Relaxed structures from a DFT study of N on O's site in a stack of orthorhombic Hf0.5Zr0.5O2 between TiN(111) electrodes with 5.6 more O per nm²

They can include metastable forms and reference structures, such as a clean host or a free molecule. Learned potentials proposed many of the starting structures, and made any amorphous part.

A periodic cell (Hf36N61O161Ti80Zr36), relaxed in r2SCAN:
374
Lattice="15.1531 0 0 0 10.5307 0 -0.4786 1.3889 25.1728" pbc="T T T"
Ti 1.721 2.492 0.032
Ti 7.702 2.515 0.017
Ti 10.659 2.505 0.001
Ti 4.678 2.564 0.017
Ti 9.184 5.08 0.033
Ti 12.291 5.233 0.025
Ti 1.698 7.772 0.043
Ti 4.66 7.836 0.012
Ti 7.735 7.794 0.007
Ti 10.74 7.81 0.024
Ti 9.194 10.34 0.039
Ti 3.177 10.363 0.048
Ti 3.213 5.118 0.07
N 12.255 3.45 1.009
N 1.672 0.766 1.133
N 4.69 0.784 1.121
N 7.702 0.772 1.131
N 10.722 0.764 1.105
N 13.78 0.834 1.059
N 0.187 3.434 1.08
N 6.198 3.429 1.117
N 1.657 6.026 1.119
N 7.705 6.039 1.125
N 10.748 6.009 1.076
N 4.695 6.067 1.141
N 13.785 6.08 1.116
N 0.137 8.699 1.074
N 6.205 8.691 1.11
N 12.277 8.714 1.085
N 3.194 3.395 1.168
N 9.195 3.367 1.167
N 9.225 8.634 1.159
N 3.179 8.657 1.17
Ti 9.229 1.645 2.306
Ti 0.127 1.66 2.283
Ti 3.168 1.658 2.308
Ti 6.2 1.668 2.309
Ti 12.284 1.687 2.259
Ti 1.668 4.292 2.298
Ti 4.705 4.286 2.333
Ti 7.696 4.276 2.328
Ti 10.73 4.271 2.279
Ti 13.794 4.312 2.25
Ti 0.121 6.932 2.294
Ti 3.195 6.937 2.325
Ti 6.201 6.931 2.307
Ti 9.232 6.919 2.303
Ti 12.281 6.947 2.296
Ti 4.691 9.546 2.321
Ti 7.711 9.544 2.326
Ti 1.671 9.563 2.298
Ti 10.736 9.554 2.288
Ti 13.779 9.595 2.266
N 1.652 2.545 3.54
N 10.75 2.539 3.533
N 13.781 2.558 3.511
N 0.138 5.183 3.529
N 12.267 5.182 3.516
N 1.647 7.809 3.538
N 10.755 7.802 3.541
N 13.782 7.823 3.523
N 0.137 10.451 3.529
N 12.268 10.458 3.513
N 4.693 2.527 3.569
N 7.714 2.519 3.574
N 3.176 5.174 3.56
N 6.2 5.156 3.573
N 9.225 5.154 3.555
N 4.696 7.799 3.575
N 7.717 7.785 3.571
N 3.178 10.438 3.558
N 6.2 10.419 3.566
N 9.223 10.42 3.559
Ti 1.645 0.803 4.788
Ti 4.698 0.775 4.811
Ti 7.7 0.755 4.818
Ti 10.745 0.789 4.783
Ti 13.779 0.795 4.772
Ti 0.133 3.431 4.77
Ti 3.17 3.418 4.805
Ti 6.211 3.377 4.839
Ti 9.236 3.415 4.804
Ti 12.276 3.436 4.758
Ti 4.697 6.041 4.812
Ti 7.701 6.024 4.819
Ti 10.74 6.047 4.784
Ti 1.647 6.065 4.79
Ti 13.784 6.054 4.786
Ti 6.212 8.642 4.837
Ti 0.132 8.696 4.774
Ti 3.165 8.684 4.804
Ti 9.235 8.674 4.8
Ti 12.281 8.701 4.763
N 12.269 1.696 5.945
N 10.748 4.323 5.943
N 10.752 9.593 5.937
N 6.192 1.613 6.03
N 9.245 1.646 5.978
N 0.144 1.674 5.979
N 3.169 1.689 5.956
N 7.722 4.238 6.044
N 1.648 4.316 5.953
N 4.675 4.276 5.997
N 13.771 4.312 5.97
N 0.146 6.94 5.976
N 6.193 6.877 6.032
N 9.248 6.91 5.976
N 3.171 6.956 5.965
N 12.27 6.957 5.951
N 4.674 9.541 5.994
N 7.725 9.504 6.04
N 1.649 9.585 5.956
N 13.772 9.583 5.965
Ti 10.772 2.593 7.038
Ti 12.212 5.203 7.032
Ti 10.774 7.867 7.034
Ti 12.22 10.473 7.03
Ti 7.726 2.428 7.115
Ti 4.659 2.539 7.099
Ti 1.691 2.577 7.053
Ti 13.777 2.569 7.055
Ti 6.191 5.103 7.112
Ti 0.151 5.183 7.065
Ti 3.144 5.22 7.053
Ti 9.251 5.183 7.091
Ti 7.732 7.698 7.113
Ti 1.684 7.842 7.055
Ti 4.667 7.809 7.101
Ti 13.782 7.838 7.057
Ti 0.147 10.445 7.065
Ti 6.192 10.368 7.109
Ti 9.255 10.443 7.089
Ti 3.148 10.488 7.051
O 1.626 0.847 8.339
O 10.751 0.859 8.272
O 3.165 3.496 8.292
O 12.304 3.494 8.322
O 1.627 6.114 8.34
O 10.745 6.149 8.272
O 3.165 8.761 8.287
O 12.309 8.771 8.298
O 4.565 0.639 8.522
O 7.569 0.625 8.507
O 13.961 0.802 8.52
O 6.333 3.232 8.505
O 9.349 3.264 8.517
O -0.025 3.426 8.515
O 4.562 5.908 8.527
O 7.567 5.881 8.503
O 13.98 6.065 8.528
O 6.35 8.513 8.519
O 9.34 8.533 8.487
O -0.036 8.697 8.531
Hf 0.462 1.778 9.793
Hf 13.456 4.413 9.787
Hf 0.46 7.038 9.801
Hf 13.45 9.669 9.787
Hf 5.853 1.574 9.896
Hf 8.052 4.197 9.887
Hf 5.854 6.831 9.909
Hf 8.015 9.456 9.862
Hf 10.605 1.932 10.017
Hf 3.295 4.59 10.03
Hf 10.578 7.182 10.034
Hf 3.29 9.854 10.025
O 12.088 5.779 10.592
O 12.075 11.063 10.631
O 1.834 3.185 10.651
O 9.267 5.721 10.72
O 1.829 8.451 10.651
O 4.597 3.145 10.788
O 4.593 8.416 10.789
O 12.016 8.518 10.815
O 9.286 11.062 10.766
O 1.896 0.642 10.877
O 7.225 2.583 10.922
O 12.016 3.247 10.852
O 6.627 5.178 10.871
O 1.897 5.904 10.878
O 7.21 7.849 10.937
O 6.664 10.481 10.909
O 14.507 3.179 11.132
O 14.499 8.437 11.147
O 14.561 11.069 11.13
O 14.564 5.814 11.156
O 9.448 8.629 11.155
O 4.421 0.685 11.252
O 9.483 3.288 11.26
O 4.421 5.953 11.27
Zr 3.064 2.126 12.1
Zr 10.86 4.697 12.088
Zr 3.062 7.394 12.104
Zr 10.834 10 12.075
Zr 13.032 1.907 12.152
Zr 0.892 4.56 12.189
O 10.707 6.81 12.241
Zr 13.025 7.194 12.17
Zr 0.891 9.826 12.178
Zr 8.44 1.703 12.428
Zr 5.463 4.351 12.433
Zr 5.44 9.632 12.439
Zr 8.472 7.045 12.482
O 1.645 3.071 13.45
O 6.874 3.124 13.441
O 11.815 3.192 13.409
O 12.413 5.615 13.36
O 7.044 5.755 13.4
O 2.114 5.859 13.443
O 6.82 8.399 13.428
O 11.92 8.553 13.407
O 7.004 11.025 13.423
O 12.281 10.989 13.425
O 1.63 8.344 13.451
O 2.096 11.118 13.452
O 4.312 2.685 13.697
O 9.656 5.204 13.75
O 4.292 7.947 13.715
O 9.591 10.6 13.664
O 14.189 2.445 13.885
O 14.189 7.697 13.898
O -0.249 10.363 13.89
O -0.191 5.062 13.952
O 9.21 2.595 14.092
O 4.695 5.257 14.103
N 9.192 7.891 14.147
O 4.665 10.53 14.112
Hf 10.901 1.612 14.625
Hf 10.896 6.911 14.563
Hf 0.706 1.574 14.716
Hf 5.824 1.639 14.73
Hf 13.241 4.191 14.674
Hf 3.017 4.251 14.671
Hf 8.092 4.268 14.711
Hf 0.71 6.835 14.715
Hf 5.842 6.909 14.713
Hf 3.001 9.511 14.682
Hf 8.094 9.509 14.704
Hf 13.24 9.499 14.696
O 11.848 2.977 15.911
O 12.21 5.609 15.87
O 11.832 8.258 15.905
O 12.187 10.878 15.928
O 1.74 2.961 15.967
O 6.764 3.039 15.987
O 2.094 5.601 15.98
O 7.137 5.668 15.955
O 1.741 8.225 15.975
O 6.749 8.31 15.992
O 2.07 10.864 15.99
O 7.125 10.954 15.979
O 9.825 1.098 16.395
O 4.103 3.725 16.42
O 9.857 6.367 16.4
O 4.095 8.997 16.431
O 14.238 8.959 16.447
O -0.309 1.04 16.461
O 4.77 1.144 16.512
O 14.227 3.685 16.465
O 9.126 3.762 16.476
O -0.285 6.32 16.474
O 4.786 6.411 16.498
O 9.086 9.082 16.561
Zr 13.186 1.94 17.221
Zr 8.175 1.972 17.23
Zr 10.829 4.609 17.162
Zr 8.211 7.242 17.213
Zr 13.185 7.216 17.176
Zr 5.756 9.876 17.248
Zr 10.805 9.864 17.226
Zr 3.105 1.969 17.29
Zr 0.72 4.578 17.267
Zr 5.749 4.615 17.255
Zr 3.119 7.232 17.278
Zr 0.713 9.844 17.298
O 12.194 5.861 18.429
O 11.82 3.224 18.468
O 7.14 5.908 18.512
O 11.836 8.486 18.467
O 12.182 11.132 18.528
O 7.143 11.16 18.531
O 1.747 3.272 18.581
O 6.792 3.276 18.566
O 2.079 5.896 18.571
O 1.763 8.537 18.587
O 6.772 8.538 18.578
O 2.065 11.174 18.587
O 14.242 2.54 18.948
O 9.799 5.186 18.912
O 14.239 7.846 18.935
O 9.176 2.546 18.987
O 4.133 2.595 19.038
O -0.316 5.197 18.991
O 4.716 5.213 18.994
O 9.183 7.823 18.983
O 4.142 7.854 19.031
O 9.807 10.45 19.001
O -0.314 10.456 19.039
O 4.719 10.484 18.998
Hf 13.149 4.279 19.702
Hf 10.876 6.909 19.716
Hf 0.693 1.68 19.823
Hf 5.81 1.675 19.768
Hf 10.834 1.671 19.767
Hf 3.084 4.31 19.839
Hf 8.195 4.309 19.779
Hf 0.686 6.935 19.77
Hf 5.818 6.937 19.765
Hf 8.159 9.546 19.787
Hf 13.155 9.526 19.756
Hf 3.123 9.563 19.836
O 12.174 5.619 20.944
O 11.826 2.993 21.042
O 11.802 8.263 21.026
O 7.102 5.596 21.068
O 7.109 10.871 21.078
O 12.197 10.94 21.134
O 1.69 2.993 21.175
O 6.752 3 21.174
O 2.069 5.637 21.173
O 6.786 8.235 21.194
O 1.675 8.263 21.182
O 2.115 10.885 21.175
O 9.71 6.273 21.313
O 9.206 3.642 21.446
O 14.195 3.643 21.355
O 4.733 6.301 21.418
O -0.35 6.353 21.418
O 14.147 8.972 21.429
O 4.751 11.573 21.433
O 9.741 11.551 21.422
O 9.192 8.909 21.482
O -0.313 11.556 21.529
O 4.111 3.661 21.55
O 4.121 8.897 21.554
Zr 8.188 1.943 22.234
Zr 10.81 9.824 22.221
Zr 3.145 1.938 22.26
Zr 13.257 2.059 22.334
Zr 10.835 4.682 22.288
Zr 3.135 7.131 22.299
Zr 8.206 7.118 22.272
Zr 0.591 9.805 22.262
Zr 0.455 4.701 22.36
Zr 5.692 4.687 22.383
Zr 5.689 9.932 22.392
Zr 13.245 7.246 22.498
O 11.694 6.263 23.321
O 14.043 5.473 23.615
O 11.833 3.183 23.736
O 11.846 8.78 23.712
O -0.296 3.011 23.831
O 9.565 5.286 23.81
O 7.02 5.821 23.751
O -0.267 8.386 23.816
O 7.167 11.001 23.78
O 5.719 3.188 23.902
O 1.431 5.679 23.928
O 4.215 5.703 23.862
O 5.714 8.469 23.922
O 1.214 10.894 23.935
O 4.218 10.949 23.866
O 13.312 11.155 23.885
O 8.65 2.839 24.001
O 2.724 2.959 23.984
O 8.714 8.175 23.984
O 2.71 8.258 23.974
O 10.217 10.882 23.968
Ti 13.383 3.983 25.084
Ti -0.351 6.608 25.105
Ti 13.3 9.201 25.103
Ti -0.303 11.878 25.145
Ti 5.687 6.58 25.17
Ti 5.714 11.84 25.161
Ti 11.769 11.861 25.154

A periodic cell (Hf36N61O161Ti80Zr36), relaxed in r2SCAN:
374
Lattice="15.1531 0 0 0 10.5307 0 -0.4786 1.3889 25.1728" pbc="T T T"
Ti 1.72 2.493 0.031
Ti 7.701 2.517 0.017
Ti 10.656 2.509 -0.001
Ti 4.676 2.565 0.018
Ti 9.183 5.082 0.034
Ti 6.163 5.193 -0.002
Ti 12.291 5.236 0.023
Ti 1.697 7.774 0.043
Ti 4.658 7.838 0.013
Ti 7.734 7.796 0.008
Ti 10.738 7.812 0.025
Ti 9.192 10.341 0.039
Ti 3.176 10.365 0.048
Ti 3.212 5.119 0.07
N 12.254 3.452 1.008
N 1.67 0.768 1.133
N 4.688 0.785 1.122
N 7.701 0.773 1.131
N 10.721 0.766 1.103
N 13.779 0.836 1.058
N 0.185 3.435 1.079
N 6.197 3.43 1.117
N 1.655 6.027 1.119
N 7.704 6.041 1.125
N 10.748 6.012 1.075
N 4.694 6.068 1.142
N 13.784 6.082 1.117
N 0.136 8.701 1.074
N 6.204 8.692 1.111
N 12.276 8.716 1.085
N 3.192 3.396 1.169
N 9.194 3.37 1.167
N 9.224 8.636 1.159
N 3.178 8.659 1.171
Ti 9.228 1.647 2.305
Ti 0.126 1.662 2.282
Ti 3.166 1.66 2.308
Ti 6.199 1.669 2.31
Ti 12.282 1.69 2.257
Ti 1.666 4.293 2.297
Ti 4.703 4.287 2.333
Ti 7.695 4.277 2.327
Ti 10.729 4.274 2.278
Ti 13.793 4.313 2.25
Ti 0.12 6.934 2.295
Ti 3.193 6.938 2.325
Ti 6.199 6.933 2.307
Ti 9.232 6.921 2.304
Ti 12.279 6.949 2.297
Ti 4.689 9.548 2.322
Ti 7.711 9.545 2.326
Ti 1.669 9.565 2.298
Ti 10.736 9.556 2.288
Ti 13.778 9.597 2.266
N 1.65 2.546 3.539
N 10.75 2.54 3.532
N 13.78 2.56 3.51
N 0.136 5.185 3.528
N 12.266 5.184 3.517
N 1.646 7.811 3.538
N 10.754 7.804 3.541
N 13.781 7.825 3.524
N 0.136 10.453 3.529
N 12.267 10.459 3.512
N 4.691 2.528 3.569
N 7.713 2.521 3.574
N 3.174 5.176 3.559
N 6.2 5.157 3.572
N 9.225 5.155 3.555
N 4.694 7.8 3.575
N 7.717 7.787 3.571
N 3.176 10.441 3.558
N 6.199 10.421 3.566
N 9.222 10.421 3.559
Ti 1.644 0.803 4.787
Ti 4.697 0.776 4.812
Ti 7.699 0.757 4.818
Ti 10.743 0.79 4.781
Ti 13.778 0.797 4.771
Ti 0.131 3.434 4.769
Ti 3.168 3.42 4.804
Ti 6.21 3.379 4.837
Ti 9.236 3.417 4.803
Ti 12.275 3.438 4.759
Ti 4.696 6.041 4.81
Ti 7.701 6.024 4.818
Ti 10.741 6.048 4.785
Ti 1.644 6.066 4.79
Ti 13.782 6.055 4.788
Ti 6.212 8.645 4.834
Ti 0.132 8.699 4.775
Ti 3.163 8.686 4.804
Ti 9.235 8.675 4.802
Ti 12.281 8.703 4.763
N 12.268 1.698 5.944
N 10.747 4.325 5.944
N 10.752 9.593 5.937
N 6.192 1.613 6.031
N 9.244 1.647 5.977
N 0.141 1.676 5.977
N 3.168 1.69 5.959
N 7.724 4.238 6.04
N 1.645 4.319 5.95
N 4.673 4.276 5.994
N 13.768 4.315 5.972
N 0.146 6.942 5.979
N 6.191 6.876 6.028
N 9.248 6.912 5.979
N 3.169 6.957 5.965
N 12.269 6.959 5.953
N 4.671 9.545 5.989
N 7.725 9.505 6.041
N 1.649 9.588 5.956
N 13.772 9.585 5.964
Ti 10.771 2.593 7.035
Ti 3.142 5.217 7.049
Ti 12.21 5.205 7.036
Ti 10.776 7.868 7.04
Ti 12.22 10.476 7.029
Ti 7.723 2.432 7.114
Ti 4.661 2.543 7.1
Ti 1.687 2.581 7.05
Ti 13.776 2.573 7.056
Ti 6.193 5.1 7.106
Ti 0.149 5.182 7.067
Ti 9.248 5.188 7.091
Ti 7.726 7.697 7.114
Ti 1.684 7.846 7.057
Ti 4.669 7.819 7.095
Ti 13.783 7.841 7.058
Ti 0.147 10.446 7.063
Ti 6.187 10.36 7.111
Ti 9.259 10.445 7.087
Ti 3.147 10.488 7.056
O 1.619 0.857 8.329
O 10.752 0.864 8.27
O 3.161 3.496 8.288
O 12.297 3.49 8.33
O 1.626 6.116 8.341
O 10.744 6.153 8.284
O 3.172 8.763 8.295
O 12.314 8.778 8.297
O 4.57 0.64 8.522
O 7.563 0.63 8.511
O 13.962 0.803 8.517
O 6.337 3.23 8.508
O 9.35 3.265 8.52
O -0.031 3.43 8.518
O 4.565 5.905 8.51
O 7.58 5.866 8.479
O 13.972 6.067 8.53
O 6.319 8.523 8.493
O 9.354 8.535 8.496
O -0.034 8.699 8.532
Hf 0.464 1.776 9.79
Hf 13.448 4.422 9.792
Hf 0.461 7.037 9.803
Hf 13.454 9.675 9.783
Hf 5.858 1.557 9.904
Hf 8.041 4.202 9.88
Hf 5.82 6.84 9.897
Hf 8.038 9.476 9.856
Hf 10.612 1.955 10.006
Hf 3.287 4.582 10.032
Hf 10.559 7.185 10.048
Hf 3.31 9.841 10.047
O 12.071 5.791 10.613
O 1.838 8.436 10.648
O 12.086 11.081 10.622
O 1.831 3.176 10.651
O 9.245 5.728 10.73
O 4.593 3.139 10.778
O 7.293 7.79 10.807
O 4.623 8.411 10.82
O 12.012 8.524 10.815
O 9.301 11.081 10.752
O 1.904 0.633 10.865
O 7.209 2.597 10.937
O 12.011 3.265 10.862
O 6.61 5.188 10.852
O 1.887 5.893 10.88
O 6.691 10.473 10.933
O 14.504 3.185 11.13
O 14.5 8.441 11.146
O 14.567 11.073 11.131
O 4.431 0.684 11.249
O 14.553 5.819 11.159
O 9.452 8.657 11.191
O 9.477 3.295 11.261
O 4.408 5.947 11.258
Zr 13.035 1.916 12.15
Zr 3.069 2.115 12.092
Zr 10.839 4.705 12.104
Zr 3.065 7.388 12.115
Zr 10.852 10.02 12.065
Zr 0.887 4.553 12.189
Zr 13.026 7.204 12.164
Zr 0.899 9.821 12.175
O 10.666 6.816 12.271
Zr 8.436 1.694 12.42
Zr 5.479 4.331 12.415
Zr 8.406 7.081 12.457
Zr 5.487 9.611 12.497
O 1.651 3.071 13.449
O 11.819 3.196 13.41
O 12.406 5.633 13.373
O 7.101 5.706 13.383
O 2.115 5.853 13.443
N 6.902 8.364 13.381
O 11.909 8.549 13.414
O 12.291 10.989 13.424
O 2.101 11.116 13.45
O 7.002 11.053 13.449
O 6.868 3.114 13.456
O 1.622 8.339 13.452
O 4.31 2.678 13.692
O 4.269 7.943 13.747
O 9.59 10.56 13.651
O 9.693 5.203 13.815
O 14.195 2.447 13.881
O -0.195 5.063 13.947
O 14.188 7.697 13.894
O -0.242 10.361 13.893
O 9.214 2.581 14.081
O 4.715 5.257 14.071
O 4.668 10.528 14.143
O 9.254 7.896 14.157
Hf 10.903 1.602 14.622
Hf 10.939 6.871 14.574
Hf 0.714 1.573 14.713
Hf 5.81 1.648 14.747
Hf 13.248 4.184 14.672
Hf 3.033 4.256 14.657
Hf 8.099 4.251 14.716
Hf 0.714 6.834 14.712
Hf 5.879 6.923 14.665
Hf 3 9.506 14.684
Hf 8.058 9.517 14.695
Hf 13.247 9.496 14.694
O 11.85 2.967 15.908
O 12.203 5.609 15.86
O 7.147 5.663 15.946
O 11.845 8.24 15.903
O 12.185 10.866 15.926
O 1.744 2.965 15.964
O 6.777 3.028 16
O 2.098 5.598 15.975
O 1.743 8.223 15.975
O 6.772 8.287 16.011
O 2.074 10.868 15.993
O 7.122 10.926 15.977
O 9.819 1.085 16.385
O 4.117 3.717 16.402
O 9.848 6.367 16.371
O 4.092 9 16.446
O 14.243 8.96 16.448
O -0.308 1.041 16.458
O 4.78 1.144 16.538
O 9.135 3.746 16.483
O 14.224 3.687 16.463
O -0.285 6.317 16.467
O 4.791 6.41 16.495
O 9.12 9.039 16.514
Zr 13.188 1.933 17.221
Zr 8.18 1.961 17.239
Zr 5.751 4.625 17.246
Zr 10.824 4.605 17.161
Zr 8.214 7.23 17.234
Zr 13.199 7.219 17.186
Zr 10.8 9.853 17.219
Zr 3.104 1.97 17.289
Zr 0.726 4.577 17.26
Zr 3.132 7.224 17.271
Zr 0.721 9.844 17.299
Zr 5.753 9.863 17.258
O 12.191 5.86 18.422
O 11.818 3.225 18.465
O 7.136 5.906 18.518
O 11.839 8.488 18.467
O 12.181 11.132 18.529
O 7.141 11.159 18.534
O 1.747 3.271 18.578
O 6.791 3.277 18.57
O 2.081 5.892 18.567
O 1.762 8.535 18.59
O 6.78 8.537 18.589
O 2.067 11.173 18.587
O 14.242 2.539 18.945
O 9.786 5.196 18.893
O 14.241 7.847 18.938
O 9.179 2.548 18.989
O 4.129 2.594 19.041
O -0.317 5.199 18.984
O 4.714 5.213 18.99
O 9.192 7.831 18.983
O 4.144 7.852 19.033
O -0.313 10.457 19.036
O 4.724 10.478 19.011
O 9.796 10.453 18.982
Hf 13.151 4.278 19.697
Hf 10.882 6.909 19.718
Hf 0.694 1.679 19.822
Hf 5.807 1.677 19.768
Hf 10.836 1.669 19.766
Hf 3.085 4.31 19.838
Hf 8.192 4.307 19.78
Hf 0.692 6.933 19.768
Hf 5.815 6.936 19.772
Hf 13.156 9.529 19.758
Hf 3.122 9.559 19.837
Hf 8.161 9.55 19.797
O 12.171 5.614 20.938
O 11.828 2.989 21.039
O 11.804 8.261 21.026
O 7.101 5.593 21.072
O 7.106 10.87 21.081
O 12.195 10.938 21.134
O 1.689 2.993 21.173
O 6.752 2.998 21.178
O 2.067 5.638 21.169
O 6.787 8.231 21.203
O 1.675 8.262 21.185
O 2.114 10.884 21.174
O 9.708 6.267 21.304
O 9.209 3.638 21.444
O 14.196 3.643 21.352
O 4.73 6.298 21.42
O -0.352 6.353 21.414
O 14.147 8.974 21.43
O 9.735 11.541 21.412
O 4.751 11.576 21.437
O 9.197 8.903 21.483
O -0.314 11.556 21.526
O 4.11 3.662 21.55
O 4.12 8.894 21.557
Zr 8.189 1.941 22.234
Zr 10.812 9.822 22.224
Zr 3.144 1.939 22.26
Zr 13.258 2.06 22.335
Zr 10.836 4.681 22.286
Zr 3.132 7.129 22.302
Zr 8.209 7.112 22.276
Zr 0.592 9.805 22.263
Zr 0.454 4.703 22.359
Zr 5.69 4.685 22.387
Zr 5.687 9.932 22.394
Zr 13.249 7.248 22.502
O 11.695 6.262 23.317
O 14.045 5.473 23.613
O 11.831 3.184 23.735
O 11.845 8.779 23.715
O -0.299 3.011 23.828
O 9.562 5.292 23.805
O 7.018 5.821 23.754
O -0.268 8.386 23.816
O 7.167 11.002 23.781
O 5.716 3.188 23.904
O 1.433 5.682 23.924
O 4.214 5.704 23.863
O 5.712 8.469 23.926
O 1.213 10.896 23.934
O 4.216 10.949 23.868
O 13.31 11.155 23.884
O 8.649 2.841 24
O 2.723 2.96 23.984
O 8.712 8.177 23.984
O 2.708 8.26 23.975
O 10.215 10.885 23.966
Ti 13.382 3.985 25.084
Ti -0.354 6.61 25.105
Ti 13.3 9.203 25.105
Ti -0.305 11.879 25.145
Ti 5.712 11.841 25.162
Ti 11.769 11.863 25.153
